Relaxed structures from a DFT study of an O vacancy near the interface of SiO2 on the polar faces of GaN

They can include metastable forms and reference structures, such as a clean host or a free molecule. Learned potentials proposed many of the starting structures, and made any amorphous part.

A periodic cell (Ga158H12N150O145Si66), relaxed in HSE06:
531
Lattice="11.0371 11.4701 0 -11.9201 11.4701 0 0.483 -0.349 25.1699" pbc="T T T"
N -9.175 8.863 0.443
N 2.306 8.861 0.447
N -3.02 7.218 0.513
N -3.461 18.687 0.515
N -6.886 11.127 0.617
N 4.594 11.126 0.619
N -2.098 4.197 0.709
N 3.224 5.744 0.724
N 0.12 6.493 0.727
N -6.069 8.023 0.697
N 5.412 8.022 0.701
N -2.54 15.666 0.709
N 2.781 17.216 0.723
N -0.323 17.963 0.726
N -0.769 9.576 0.833
N -5.674 16.361 0.752
N 5.805 16.362 0.753
N -1.212 21.045 0.835
N -1.168 1.202 0.917
N 1.009 3.48 0.859
N -3.76 10.365 0.857
N 7.719 10.364 0.858
N -10.033 11.94 0.857
N 1.448 11.941 0.856
N -1.609 12.671 0.915
N -4.725 13.407 0.909
N 6.754 13.408 0.91
N 0.567 14.95 0.859
N -7.811 14.202 0.974
N 3.667 14.203 0.975
Ga -7.407 9.361 1.225
Ga 4.074 9.36 1.228
Ga -3.467 5.446 1.269
Ga 1.882 7.075 1.272
Ga -1.225 7.748 1.26
Ga -4.281 8.558 1.33
Ga 7.199 8.558 1.333
Ga -10.451 10.098 1.323
Ga 1.029 10.1 1.323
Ga -3.909 16.915 1.269
Ga 1.439 18.546 1.27
Ga -1.666 19.217 1.261
Ga -2.504 2.446 1.444
Ga 2.763 4.006 1.441
Ga -0.356 4.752 1.369
Ga 4.997 6.213 1.378
Ga -5.164 11.595 1.396
Ga 6.316 11.596 1.397
Ga -8.204 12.364 1.36
Ga 3.276 12.365 1.362
Ga -2.945 13.914 1.444
Ga 2.321 15.478 1.442
Ga -0.799 16.222 1.369
Ga 4.555 17.684 1.377
Ga 0.561 1.714 1.506
Ga -2.025 10.901 1.499
Ga 9.454 10.901 1.5
Ga 0.121 13.184 1.504
Ga -6.043 14.667 1.532
Ga 5.435 14.668 1.532
N -1.231 7.785 3.248
N -7.391 9.327 3.225
N 4.089 9.327 3.226
N -1.673 19.255 3.249
N -0.335 4.734 3.325
N -3.423 5.506 3.259
N -6.496 6.266 3.317
N 4.983 6.265 3.318
N 1.896 7.056 3.254
N -4.292 8.545 3.282
N 7.187 8.545 3.285
N -10.46 10.078 3.285
N 1.019 10.079 3.284
N -8.246 12.37 3.338
N 3.234 12.37 3.339
N -0.777 16.204 3.325
N -3.865 16.976 3.259
N 1.453 18.527 3.253
N 0.58 1.687 3.425
N -2.53 2.449 3.395
N 2.763 3.988 3.373
N -2.064 10.855 3.421
N 9.415 10.855 3.422
N -5.172 11.6 3.353
N 6.307 11.6 3.354
N 0.138 13.157 3.424
N -2.972 13.918 3.395
N -6.056 14.671 3.444
N 5.423 14.672 3.444
N 2.321 15.458 3.374
Ga 0.117 6.533 3.906
Ga -2.975 7.27 3.938
Ga -6.068 8.059 3.925
Ga 5.411 8.058 3.926
Ga -9.134 8.824 3.933
Ga 2.345 8.825 3.933
Ga -0.739 9.55 3.948
Ga -0.325 18.002 3.907
Ga -3.417 18.739 3.94
Ga -1.181 21.019 3.949
Ga -1.194 1.179 4.026
Ga 0.997 3.484 3.999
Ga -2.107 4.251 3.965
Ga -5.166 5.008 3.982
Ga 3.213 5.78 3.951
Ga -3.846 10.323 3.973
Ga 7.633 10.323 3.974
Ga -6.939 11.088 3.963
Ga 4.54 11.088 3.964
Ga -10.012 11.855 3.968
Ga 1.466 11.856 3.968
Ga -1.635 12.649 4.026
Ga -4.733 13.38 4.013
Ga 6.746 13.381 4.013
Ga -7.84 14.159 4.005
Ga 3.638 14.16 4.005
Ga 0.554 14.954 4
Ga -2.549 15.721 3.966
Ga -5.608 16.477 3.983
Ga 2.771 17.251 3.951
N 0.995 3.468 5.929
N -2.111 4.251 5.914
N -5.177 5.008 5.928
N 3.225 5.768 5.896
N 0.124 6.528 5.878
N -2.976 7.282 5.9
N -6.056 8.055 5.897
N 5.422 8.054 5.898
N -9.131 8.831 5.895
N 2.348 8.833 5.894
N -0.734 9.561 5.9
N -3.846 10.327 5.927
N 7.632 10.326 5.928
N -6.937 11.093 5.927
N 4.542 11.094 5.927
N -10.028 11.855 5.92
N 1.45 11.856 5.92
N -4.749 13.39 5.948
N 6.729 13.391 5.947
N 0.552 14.938 5.931
N -2.553 15.721 5.916
N -5.619 16.477 5.929
N 2.783 17.239 5.896
N -0.319 17.997 5.88
N -3.418 18.751 5.902
N -1.176 21.029 5.902
N -1.637 12.638 5.972
N 9.841 12.638 5.971
N -7.846 14.168 5.954
N 3.632 14.169 5.954
Ga -0.334 4.737 6.529
Ga 1.903 7.042 6.503
Ga -1.212 7.795 6.535
Ga -2.067 10.823 6.543
Ga 9.412 10.822 6.543
Ga -2.984 13.927 6.537
Ga 8.495 13.928 6.534
Ga -0.776 16.207 6.532
Ga 1.46 18.512 6.506
Ga -1.654 19.263 6.539
Ga 0.592 1.677 6.563
Ga 2.748 3.999 6.556
Ga -3.429 5.514 6.59
Ga 4.98 6.276 6.571
Ga 7.185 8.55 6.569
Ga -4.294 8.551 6.568
Ga -7.37 9.314 6.572
Ga 4.109 9.315 6.572
Ga 1.012 10.085 6.572
Ga -5.167 11.602 6.566
Ga 6.311 11.603 6.566
Ga -8.272 12.367 6.555
Ga 3.206 12.368 6.554
Ga 0.15 13.147 6.565
Ga -6.066 14.691 6.555
Ga 5.413 14.693 6.554
Ga 2.305 15.47 6.556
Ga -3.871 16.983 6.592
Ga 4.539 17.746 6.571
Ga 0.57 21.554 6.572
N 1.926 7.046 8.43
N 1.48 18.514 8.434
N 0.604 1.669 8.518
N 2.716 4.011 8.497
N -0.34 4.716 8.471
N 4.985 6.272 8.534
N -1.219 7.799 8.489
N -4.285 8.557 8.533
N 7.194 8.555 8.534
N -7.355 9.314 8.547
N 4.124 9.316 8.547
N 1.012 10.093 8.548
N -2.047 10.81 8.492
N 9.432 10.81 8.492
N -5.159 11.608 8.522
N 6.32 11.609 8.521
N -8.28 12.372 8.506
N 3.198 12.373 8.505
N 0.163 13.139 8.521
N -3.001 13.925 8.463
N 8.477 13.926 8.461
N -6.08 14.699 8.502
N 5.399 14.701 8.501
N 2.272 15.482 8.496
N -0.784 16.186 8.476
N 4.543 17.743 8.534
N -1.664 19.266 8.495
N 0.57 21.561 8.547
N -3.45 5.511 8.553
N -3.893 16.979 8.556
Ga 0.156 6.521 8.995
Ga -1.655 12.643 9.009
Ga 9.824 12.644 9.006
Ga -0.288 17.99 9.005
Ga -2.109 4.222 9.123
Ga 2.329 8.796 9.136
Ga -6.935 11.132 9.118
Ga 4.543 11.134 9.118
Ga -4.759 13.419 9.126
Ga 6.72 13.42 9.123
Ga -7.873 14.199 9.063
Ga 3.605 14.2 9.057
Ga -2.553 15.691 9.128
Ga 1.888 20.265 9.137
Ga 0.973 3.46 9.181
Ga 3.211 5.773 9.175
Ga -2.971 7.284 9.195
Ga -6.02 8.025 9.203
Ga 5.457 8.025 9.2
Ga -0.734 9.544 9.203
Ga -3.807 10.341 9.162
Ga 7.67 10.341 9.159
Ga -10.018 11.864 9.218
Ga 1.463 11.866 9.223
Ga 0.53 14.93 9.184
Ga -5.661 16.454 9.238
Ga 5.82 16.456 9.237
Ga 2.769 17.243 9.175
Ga -3.416 18.751 9.2
Ga -1.176 21.012 9.203
N 0.221 6.523 10.859
N -1.688 12.654 10.885
N 9.789 12.655 10.881
N -7.935 14.229 10.949
N 3.542 14.231 10.941
N -0.229 17.991 10.873
N -2.124 4.208 11.059
N 3.224 5.766 11.1
N 2.369 8.803 11.084
N -3.739 10.37 11.108
N 7.738 10.369 11.106
N -6.948 11.15 11.102
N 4.531 11.152 11.1
N -4.796 13.429 11.069
N 6.682 13.43 11.07
N -2.572 15.677 11.067
N 2.78 17.238 11.099
N 1.928 20.27 11.083
N 0.895 3.429 11.202
N -2.973 7.272 11.173
N -5.998 8.053 11.221
N 5.478 8.054 11.219
N -0.69 9.487 11.243
N 0.449 14.901 11.207
N -5.711 16.428 11.248
N -3.424 18.735 11.183
N -1.134 20.954 11.242
N -9.995 11.875 11.273
N 1.486 11.878 11.279
N 5.773 16.428 11.251
Ga -7.356 9.34 11.463
Ga 4.123 9.343 11.459
Ga -0.377 4.844 11.593
Ga -0.826 16.313 11.603
Ga 0.431 1.573 11.687
Ga -1.133 7.597 11.66
Ga -1.942 10.91 11.669
Ga 9.536 10.909 11.663
Ga -5.122 11.635 11.687
Ga 6.356 11.634 11.685
Ga -8.178 12.515 11.711
Ga 3.303 12.52 11.726
Ga -0.011 13.044 11.696
Ga -3.001 13.883 11.655
Ga 8.48 13.887 11.652
Ga -6.198 14.593 11.732
Ga 5.275 14.591 11.715
Ga -1.585 19.067 11.666
Ga 2.712 3.998 11.787
Ga -3.46 5.45 11.766
Ga 1.89 7.002 11.775
Ga 2.27 15.47 11.783
Ga -3.913 16.911 11.776
Ga 1.447 18.472 11.78
Ga -4.212 8.623 11.879
Ga 7.262 8.625 11.877
Ga 1.093 10.036 11.915
Ga 0.651 21.503 11.913
Ga 4.91 6.271 11.953
Ga 4.468 17.739 11.956
O -0.849 6.048 13.043
O -1.339 17.515 13.055
O -0.955 11.81 13.172
O 10.521 11.795 13.161
O 4.435 13.524 13.196
O -6.989 13.584 13.215
H 2.711 3.94 13.318
H 1.675 6.941 13.29
H 2.278 15.403 13.312
H 1.223 18.411 13.294
O -5.278 11.32 13.426
O 6.209 11.335 13.428
O -2.963 13.472 13.419
O 8.521 13.47 13.415
O -3.28 5.295 13.554
O -9.974 9.77 13.649
O -3.772 16.703 13.575
O -4.086 8.956 13.669
O 7.388 8.962 13.666
O 1.478 9.772 13.659
O 4.811 6.392 13.784
O 4.343 17.851 13.781
Si -1.861 5.571 14.235
Si -2.089 12.406 14.242
Si 9.397 12.401 14.232
Si -2.345 17.008 14.238
Si -4.409 10.376 14.386
Si 7.072 10.382 14.384
O -2.978 11.13 14.719
O 8.502 11.134 14.723
Si 4.517 13.895 14.799
Si -6.891 13.962 14.819
O -1.303 4.246 14.944
O -8.302 8.084 14.933
O 3.176 8.091 14.906
Si 2.385 9.499 14.944
O 5.627 15.095 14.867
O -5.793 15.172 14.881
O -1.739 15.709 14.949
Si -9.09 9.497 14.952
O 3.539 10.649 14.97
O -7.943 10.656 14.988
Si 3.953 6.694 15.118
Si 3.49 18.138 15.122
O 2.843 5.515 15.35
O -1.848 6.809 15.277
O -8.351 14.436 15.332
O 3.074 14.393 15.319
O 2.368 16.958 15.315
O -2.464 18.23 15.275
O -0.859 1.677 15.434
O -1.336 13.146 15.465
O 1.014 3.503 15.661
O -5.375 10.266 15.695
O 6.103 10.257 15.69
O -6.468 12.698 15.725
O 4.977 12.672 15.735
O 0.552 14.953 15.691
Si -0.552 3.198 15.911
Si 2.519 4.038 15.925
Si -1.015 14.665 15.943
Si 2.055 15.494 15.925
O -4.099 5.816 16.029
Si -6.733 11.112 15.97
Si 4.738 11.084 15.974
Si -5.028 15.956 16.109
Si 6.349 15.76 16.158
O 1.529 9.551 16.3
O 1.047 21.013 16.28
Si -2.95 6.912 16.441
Si -3.595 18.246 16.43
O -6.683 6.749 16.534
O 4.845 6.826 16.518
O 8.086 8.386 16.716
O -3.287 8.485 16.668
O 7.482 14.745 16.684
O -3.949 14.885 16.685
O -1.48 21.203 16.837
O -0.979 9.838 16.85
O -6.208 15.995 17.246
O 5.199 15.881 17.296
O -1.106 3.326 17.445
O 2.623 4.103 17.513
Si 8.967 9.516 17.493
Si -2.455 9.62 17.487
Si 0.491 9.57 17.507
O -7.224 10.83 17.484
O 4.248 10.796 17.486
O -1.543 14.814 17.484
O 2.198 15.583 17.508
Si 0.006 21.005 17.486
O -3.371 10.937 17.669
O 8.089 10.868 17.674
Si 5.287 5.965 17.848
Si 4.845 17.37 17.849
O -2.864 17.787 17.816
O -2.349 6.425 17.86
Si -2.634 3.161 18.02
Si -3.084 14.688 18.045
O 0.537 8.149 18.303
O 0.091 19.596 18.301
O -10.635 10.763 18.488
O 0.899 10.777 18.525
O -4.856 6.381 18.683
O 6.609 6.435 18.708
O 8.163 13.225 18.759
O -3.356 13.272 18.751
Si 2.753 4.853 18.915
O 4.067 5.811 18.884
Si 2.323 16.316 18.919
O 3.643 17.262 18.917
O 9.363 9.125 19.022
O -2.092 9.182 19.008
Si -7.027 11.285 19.021
Si 4.452 11.27 19.02
Si 7.579 11.733 18.959
Si -3.9 11.773 18.967
O -3.095 4.309 19.078
Si -3.324 5.918 19.053
O 5.991 11.727 19.138
Si -3.789 17.385 19.082
O 1.469 5.788 19.215
O -5.484 11.721 19.158
O -3.572 15.777 19.16
O 1.035 17.246 19.218
O -7.907 12.621 19.286
O 3.561 12.599 19.287
Si 0.998 7.287 19.598
Si 0.563 18.744 19.597
O 2.918 3.641 19.95
O 2.477 15.098 19.945
O -7.447 10.036 19.994
O 4.047 10.022 20.001
Si -10.742 11.306 20.018
Si 0.763 11.31 20.055
O 1.644 1.374 20.231
O 2.279 8.03 20.241
O 1.843 19.494 20.233
Si 9.431 10.068 20.345
O 8.153 11.045 20.316
O -3.299 11.092 20.316
O 1.211 12.85 20.273
Si -8.799 13.549 20.276
Si 2.692 13.544 20.284
O -2.857 6.575 20.444
Si -2.039 10.091 20.353
O -3.293 18.073 20.444
O -0.763 11.066 20.498
O 10.688 11.074 20.465
O -0.241 7.135 20.653
O -0.671 18.589 20.659
Si -8.606 9.362 20.922
Si 2.887 9.358 20.936
O -9.804 10.442 21.003
O 1.705 10.452 21.038
Si -1.712 7.349 21.288
Si -2.137 18.82 21.296
O -2.024 8.931 21.462
O -2.429 20.403 21.479
O -7.997 13.638 21.673
O 3.516 13.647 21.666
O -6.57 11.515 22.349
O 4.913 11.513 22.355
O -8.241 8.933 22.454
O 3.252 8.919 22.463
O -1.83 6.758 22.817
Si -7.102 12.948 22.808
Si 4.39 12.95 22.811
O -2.267 18.222 22.822
O -5.755 8.967 23.425
O 5.733 8.965 23.428
O 4.935 4.505 23.5
O 1.14 7.65 23.525
O 4.492 15.971 23.505
O 0.696 19.118 23.523
O -1.685 2.243 23.625
O -3.111 4.422 23.648
O -0.418 4.609 23.554
O 2.339 5.048 23.57
O -5.896 13.725 23.569
O -2.127 13.709 23.626
O 5.594 13.724 23.576
O -3.554 15.884 23.646
O -0.859 16.074 23.555
O 1.896 16.516 23.571
O 1.122 1.185 23.75
O -4.505 6.573 23.663
O 6.977 6.573 23.665
O 0.682 12.65 23.748
O 4.276 6.927 23.822
O -3.162 8.643 23.84
O 8.324 8.643 23.839
Si 2.309 8.7 23.785
Ga -5.876 10.708 23.791
O -1.571 10.656 23.845
Ga 5.607 10.705 23.796
O 9.911 10.658 23.849
O -4.132 11.228 23.826
O 7.35 11.228 23.828
O 3.831 18.396 23.816
Si 1.86 20.173 23.779
Ga 0.776 5.902 23.937
Si -2.951 7.058 23.942
O -9.819 10.203 23.876
O 1.673 10.202 23.878
Ga 0.333 17.37 23.935
Si -3.389 18.529 23.945
O -8.221 12.507 23.963
O 3.259 12.515 23.959
Ga -5.315 15.479 23.968
Ga 6.165 15.483 23.97
Ga -0.623 0.899 24.111
Si -1.682 3.78 24.055
Si 3.785 5.395 24.098
Si -5.742 7.567 24.099
Si 5.741 7.565 24.102
Ga -1.063 12.366 24.11
Si -2.124 15.246 24.055
Si 3.342 16.864 24.097
Si -3.035 10.173 24.259
Si 8.447 10.173 24.261
Si -9.605 11.749 24.27
Si 1.879 11.75 24.268
H 1.501 3.074 25.008
H -0.342 9.349 24.989
H 1.061 14.546 25.007
H -0.784 20.819 24.99
H -4.269 13.021 25.055
H 7.208 13.023 25.056
H -7.248 13.868 25.129
H 4.229 13.869 25.131
